Relaxed structures from a DFT study of an O vacancy in a stack of orthorhombic Hf0.5Zr0.5O2 between TiN(111) electrodes with 5.6 more O per nm²

They can include metastable forms and reference structures, such as a clean host or a free molecule. Learned potentials proposed many of the starting structures, and made any amorphous part.

A periodic cell (Hf36N60O161Ti80Zr36, net moment 2 μB), relaxed in HSE06:
373
Lattice="15.1531 0 0 0 10.5307 0 -0.4786 1.3889 25.1728" pbc="T T T"
Ti 10.656 2.46 0.034
Ti 9.2 5.06 0.04
Ti 7.686 7.697 0.048
Ti 10.75 7.765 0.027
Ti 3.188 10.321 0.044
Ti 12.237 10.42 0.027
Ti 7.671 2.416 0.072
Ti 1.7 2.489 0.08
Ti 3.214 5.065 0.06
Ti 12.296 5.181 0.069
Ti 1.678 7.769 0.084
Ti 9.229 10.338 0.064
N 12.236 3.439 1.048
N 1.653 0.728 1.12
N 4.697 0.76 1.121
N 10.733 0.75 1.14
N 13.755 0.845 1.087
N 0.167 3.434 1.092
N 6.174 3.41 1.115
N 1.654 5.995 1.111
N 4.695 6.039 1.134
N 7.744 5.997 1.142
N 10.753 5.988 1.095
N 0.118 8.689 1.083
N 6.186 8.677 1.114
N 12.272 8.697 1.091
N 7.737 0.73 1.157
N 9.169 3.34 1.182
N 3.178 3.39 1.194
N 13.762 6.069 1.165
N 9.203 8.612 1.155
N 3.152 8.652 1.184
Ti 12.258 1.714 2.25
Ti 6.235 1.6 2.324
Ti 9.238 1.635 2.309
Ti 0.14 1.658 2.303
Ti 3.164 1.66 2.256
Ti 1.676 4.314 2.299
Ti 7.666 4.322 2.308
Ti 10.705 4.293 2.268
Ti 13.805 4.303 2.254
Ti 0.119 6.912 2.293
Ti 3.2 6.948 2.275
Ti 6.241 6.873 2.31
Ti 9.242 6.906 2.295
Ti 12.264 6.979 2.264
Ti 1.687 9.582 2.315
Ti 7.677 9.593 2.32
Ti 10.729 9.578 2.273
Ti 13.788 9.581 2.257
Ti 4.675 4.187 2.395
Ti 4.647 9.443 2.367
N 1.655 2.533 3.53
N 10.742 2.522 3.536
N 13.767 2.552 3.515
N 0.146 5.166 3.524
N 12.258 5.177 3.517
N 1.648 7.794 3.528
N 10.747 7.786 3.531
N 13.769 7.814 3.523
N 0.143 10.432 3.517
N 12.267 10.45 3.511
N 4.686 2.517 3.562
N 7.7 2.508 3.568
N 6.179 5.141 3.561
N 9.195 5.149 3.558
N 3.175 5.163 3.551
N 4.689 7.786 3.568
N 7.706 7.771 3.56
N 3.178 10.426 3.551
N 6.178 10.402 3.56
N 9.2 10.409 3.558
Ti 4.697 0.841 4.729
Ti 4.687 6.098 4.72
Ti 1.638 0.759 4.758
Ti 10.743 0.753 4.786
Ti 13.783 0.764 4.766
Ti 0.118 3.42 4.778
Ti 3.14 3.389 4.847
Ti 6.249 3.394 4.807
Ti 9.255 3.413 4.796
Ti 12.264 3.398 4.771
Ti 1.645 6.034 4.767
Ti 7.662 5.962 4.847
Ti 10.74 6.013 4.778
Ti 13.792 6.033 4.787
Ti 0.108 8.694 4.775
Ti 6.254 8.66 4.803
Ti 9.248 8.662 4.788
Ti 12.262 8.664 4.776
Ti 7.668 0.702 4.85
Ti 3.141 8.658 4.852
N 0.142 1.653 5.945
N 3.156 1.655 5.917
N 12.242 1.695 5.938
N 1.614 4.332 5.94
N 10.753 4.324 5.893
N 13.748 4.316 5.936
N 3.158 6.922 5.92
N 12.244 6.953 5.935
N 1.617 9.595 5.943
N 10.749 9.59 5.888
N 13.744 9.583 5.933
N 6.161 1.605 6.016
N 9.219 1.646 5.967
N 4.67 4.276 5.98
N 7.742 4.254 6.015
N 0.147 6.92 5.954
N 6.155 6.865 6.007
N 9.219 6.902 5.967
N 4.674 9.54 5.977
N 7.747 9.523 5.993
Ti 1.68 2.578 7.007
Ti 10.727 2.627 7.017
Ti 13.777 2.584 7.03
Ti 3.123 5.22 7.033
Ti 12.2 5.199 6.989
Ti 1.681 7.837 7.004
Ti 7.667 7.784 7.04
Ti 13.776 7.848 7.026
Ti 10.738 7.897 7.009
Ti 3.134 10.491 7.034
Ti 12.205 10.473 6.996
Ti 4.646 2.475 7.138
Ti 7.673 2.502 7.051
Ti 6.155 5.038 7.131
Ti 9.269 5.145 7.101
Ti 0.129 5.152 7.072
Ti 4.65 7.741 7.125
Ti 6.167 10.292 7.128
Ti 0.125 10.436 7.056
Ti 9.263 10.411 7.088
O 10.732 0.862 8.242
O 10.763 6.163 8.243
O 1.625 0.854 8.304
O 3.162 3.491 8.264
O 12.318 3.532 8.305
O 1.631 6.126 8.309
O 3.16 8.756 8.259
O 12.304 8.78 8.294
O 0.02 3.349 8.445
O 9.279 8.562 8.405
O 4.549 0.633 8.518
O 7.515 0.604 8.487
O 13.975 0.731 8.5
O 6.327 3.216 8.499
O 9.29 3.296 8.464
O 7.446 5.839 8.51
O 4.546 5.9 8.505
O 13.991 5.996 8.528
O 6.299 8.49 8.457
O -0.037 8.64 8.506
Hf 0.481 1.765 9.778
Hf 0.485 7.009 9.793
Hf 13.455 9.623 9.798
Hf 5.872 1.54 9.882
Hf 8.058 4.185 9.919
Hf 13.366 4.427 9.873
Hf 5.869 6.812 9.877
Hf 8.086 9.457 9.876
Hf 10.641 1.885 10.03
Hf 3.312 4.546 10.043
Hf 3.312 9.82 10.035
Hf 10.605 7.086 10.057
O 9.281 5.704 10.57
O 1.859 8.413 10.647
O 12.081 10.988 10.632
O 1.846 3.147 10.658
O 12.054 5.771 10.718
O 4.618 3.126 10.772
O 7.258 7.844 10.829
O 4.625 8.391 10.789
O 9.291 11.02 10.773
O 1.916 0.61 10.862
O 7.193 2.595 10.946
O 12.03 3.157 10.852
O 1.907 5.866 10.871
O 12.066 8.417 10.871
O 6.685 10.458 10.905
O 6.768 5.305 11.042
O 14.513 3.171 11.099
O 14.547 8.414 11.139
O 9.529 8.584 11.112
O 14.581 11.047 11.109
O 4.443 0.661 11.242
O 9.495 3.192 11.171
O 14.578 5.796 11.151
O 4.443 5.909 11.219
Zr 3.098 2.117 12.101
Zr 3.097 7.372 12.095
Zr 10.852 9.944 12.068
Zr 13.058 1.884 12.153
Zr 0.922 4.535 12.197
Zr 13.105 7.144 12.204
Zr 0.92 9.812 12.179
Zr 8.442 1.689 12.397
Zr 10.606 4.626 12.374
Zr 8.273 6.805 12.382
Zr 5.453 9.622 12.437
Zr 5.523 4.348 12.465
O 10.382 6.635 12.486
O 1.677 3.062 13.449
O 11.872 3.128 13.416
O 12.406 5.651 13.388
O 2.146 5.842 13.441
O 1.665 8.329 13.437
O 6.846 8.349 13.391
O 11.886 8.468 13.402
O 12.311 10.934 13.409
O 7.037 10.995 13.419
O 2.11 11.109 13.441
O 6.879 3.108 13.462
O 4.329 2.676 13.698
O 4.317 7.946 13.684
O 9.631 10.472 13.68
O 14.224 2.453 13.854
O -0.179 5.075 13.925
O 14.229 7.71 13.886
O -0.227 10.355 13.878
O 9.247 2.544 14.041
O 4.765 5.244 14.106
O 4.694 10.522 14.097
O 9.03 7.668 14.254
O 10.145 4.94 14.48
Hf 10.943 1.579 14.615
Hf 10.884 6.864 14.632
Hf 0.718 1.567 14.713
Hf 5.861 1.644 14.73
Hf 3.055 4.237 14.672
Hf 13.236 4.205 14.666
Hf 8.211 4.28 14.675
Hf 0.75 6.825 14.722
Hf 5.871 6.908 14.694
Hf 3.025 9.508 14.677
Hf 8.094 9.475 14.698
Hf 13.243 9.464 14.681
O 11.884 2.975 15.907
O 7.185 5.675 15.892
O 12.309 5.671 15.918
O 11.87 8.274 15.911
O 12.21 10.875 15.922
O 1.785 2.953 15.96
O 6.812 3.027 15.987
O 2.114 5.587 15.977
O 1.789 8.214 15.965
O 6.774 8.32 15.985
O 2.079 10.851 15.987
O 7.149 10.921 15.954
O 9.849 1.101 16.397
O 4.148 3.712 16.415
O 14.265 3.684 16.443
O 4.126 8.988 16.426
O 14.273 8.957 16.434
O -0.295 1.047 16.466
O 4.789 1.138 16.51
O -0.241 6.336 16.488
O 4.811 6.392 16.51
O 9.144 9.071 16.49
O 9.112 3.745 16.605
O 9.932 6.463 16.583
Zr 10.831 4.637 17.112
Zr 8.204 1.979 17.24
Zr 13.204 1.96 17.221
Zr 5.801 4.617 17.216
Zr 13.208 7.224 17.187
Zr 8.214 7.266 17.223
Zr 5.767 9.885 17.239
Zr 10.83 9.876 17.219
Zr 3.131 1.979 17.289
Zr 0.73 4.59 17.265
Zr 3.155 7.233 17.276
Zr 0.723 9.854 17.296
O 11.821 3.24 18.448
O 7.162 5.904 18.48
O 12.215 5.869 18.45
O 11.85 8.495 18.462
O 12.194 11.142 18.517
O 7.144 11.158 18.522
O 1.762 3.285 18.569
O 6.791 3.278 18.564
O 2.1 5.907 18.569
O 1.778 8.549 18.577
O 6.788 8.542 18.553
O 2.077 11.188 18.578
O 14.241 2.565 18.95
O 14.254 7.869 18.946
O 9.152 2.526 19.044
O 4.13 2.603 19.042
O -0.299 5.21 18.989
O 4.744 5.214 18.976
O 9.839 5.169 18.956
O 9.167 7.844 19.003
O 4.15 7.868 19.029
O -0.297 10.474 19.037
O 4.732 10.495 18.986
O 9.818 10.456 18.988
Hf 13.14 4.305 19.696
Hf 5.829 6.932 19.739
Hf 10.866 6.912 19.705
Hf 0.704 1.697 19.814
Hf 5.821 1.693 19.759
Hf 10.846 1.686 19.76
Hf 3.102 4.334 19.828
Hf 8.212 4.308 19.775
Hf 0.701 6.945 19.767
Hf 13.164 9.538 19.756
Hf 3.13 9.588 19.826
Hf 8.159 9.566 19.788
O 11.833 3.027 21.035
O 12.178 5.654 20.976
O 11.796 8.294 21.015
O 7.107 5.622 21.055
O 7.107 10.903 21.086
O 12.199 10.974 21.132
O 1.709 3.016 21.164
O 6.764 3.021 21.178
O 2.072 5.672 21.182
O 1.687 8.293 21.185
O 6.79 8.261 21.168
O 2.112 10.912 21.172
O 9.714 6.31 21.348
O 14.2 3.669 21.364
O 4.737 6.315 21.398
O -0.354 6.382 21.418
O 14.143 8.997 21.448
O 4.74 11.594 21.42
O 9.749 11.578 21.431
O 9.207 3.674 21.483
O 9.183 8.944 21.501
O -0.31 11.58 21.533
O 4.122 3.685 21.553
O 4.128 8.922 21.556
Zr 3.151 1.982 22.242
Zr 8.196 1.972 22.233
Zr 10.808 9.861 22.213
Zr 13.261 2.093 22.313
Zr 10.829 4.724 22.306
Zr 3.163 7.177 22.276
Zr 8.19 7.166 22.255
Zr 0.591 9.828 22.259
Zr 0.439 4.748 22.367
Zr 5.703 4.723 22.38
Zr 5.685 9.987 22.399
Zr 13.21 7.267 22.477
O 11.684 6.312 23.353
O 14.046 5.527 23.609
O 11.857 3.23 23.726
O 7.003 5.863 23.727
O 11.886 8.859 23.659
O -0.284 3.068 23.841
O 4.215 5.719 23.831
O -0.229 8.412 23.823
O 4.221 10.958 23.84
O 7.123 11.035 23.784
O 5.73 3.22 23.888
O 9.597 5.268 23.859
O 5.716 8.491 23.899
O 1.224 10.866 23.941
O 13.316 11.235 23.896
O 8.64 2.824 24.019
O 2.736 2.937 24.002
O 1.432 5.635 23.952
O 2.727 8.232 23.989
O 8.699 8.152 23.992
O 10.214 10.883 23.985
Ti 4.176 4.002 25.141
Ti 13.37 4 25.058
Ti -0.381 6.637 25.095
Ti 5.691 6.654 25.125
Ti 13.301 9.136 25.074
Ti 4.159 9.267 25.144
Ti -0.332 11.871 25.124
Ti 5.709 11.901 25.125
